Relaxed structures: P-3m1 ThCu2P2(0001) on P-3m1 SnSe2(0001)

1 cell of ThCu2P2(0001) on 1 of SnSe2(0001), with [1-210] along [11-20]; the film is strained by −4.1% and −4.1% in the plane and +3.2% along its normal. The learned potential PET-MAD placed the film on the substrate, for up to three pairs of terminations. DFT then relaxed up to 6 Å on each side of the interface, with the rest of the substrate held and the rest of the film rigid, and the same atoms of each slab alone.

The interface (8 Cu, 8 P, 8 Se, 4 Sn and 4 Th atoms), relaxed in r2SCAN+rVV10:
32
Lattice="3.8345 0 0 -1.9172 3.3208 0 0 0 64" pbc="T T F"
Se 1.925 1.112 7.67
Sn 0.008 0.003 9.238
Se 0.005 2.217 10.811
Se 1.917 1.107 13.845
Sn 0 0 15.42
Se 0 2.214 16.995
Se 1.917 1.107 20.065
Sn 0 0 21.64
Se 0 2.214 23.216
Se 1.922 1.109 26.225
Sn -1.904 3.317 27.777
Se 0.024 2.205 29.377
Cu 0.013 2.215 31.812
P 0.014 0 32.372
Th 1.931 1.107 34.15
P 0.013 2.214 36.007
Cu 0.015 0 36.632
Cu 0.02 2.211 38.372
P -1.897 3.318 39.015
Th 1.939 1.104 40.849
P 0.021 2.211 42.685
Cu -1.896 3.318 43.326
Cu 0.02 2.211 45.052
P -1.897 3.318 45.695
Th 1.939 1.104 47.529
P 0.021 2.211 49.366
Cu -1.896 3.318 50.006
Cu 0.02 2.211 51.732
P -1.898 3.317 52.388
Th 1.937 1.099 54.196
P 0.019 2.207 56.096
Cu -1.897 3.314 56.353

The strained slab of P-3m1 ThCu2P2(0001) alone (8 Cu, 8 P and 4 Th atoms), relaxed in r2SCAN+rVV10:
20
Lattice="3.8345 0 0 -1.9172 3.3208 0 0 0 38.4" pbc="T T F"
Cu 0.011 2.217 7.017
P 0.011 0.003 7.337
Th 1.928 1.11 9.194
P 0.012 2.217 11.014
Cu 0.012 0.004 11.649
Cu 0.021 2.213 13.387
P -1.897 3.32 14.03
Th 1.94 1.106 15.864
P 0.021 2.213 17.701
Cu -1.896 3.32 18.341
Cu 0.021 2.213 20.067
P -1.897 3.32 20.71
Th 1.94 1.106 22.544
P 0.021 2.213 24.381
Cu -1.896 3.32 25.021
Cu 0.021 2.213 26.747
P -1.897 3.319 27.404
Th 1.938 1.101 29.211
P 0.02 2.209 31.111
Cu -1.897 3.316 31.368
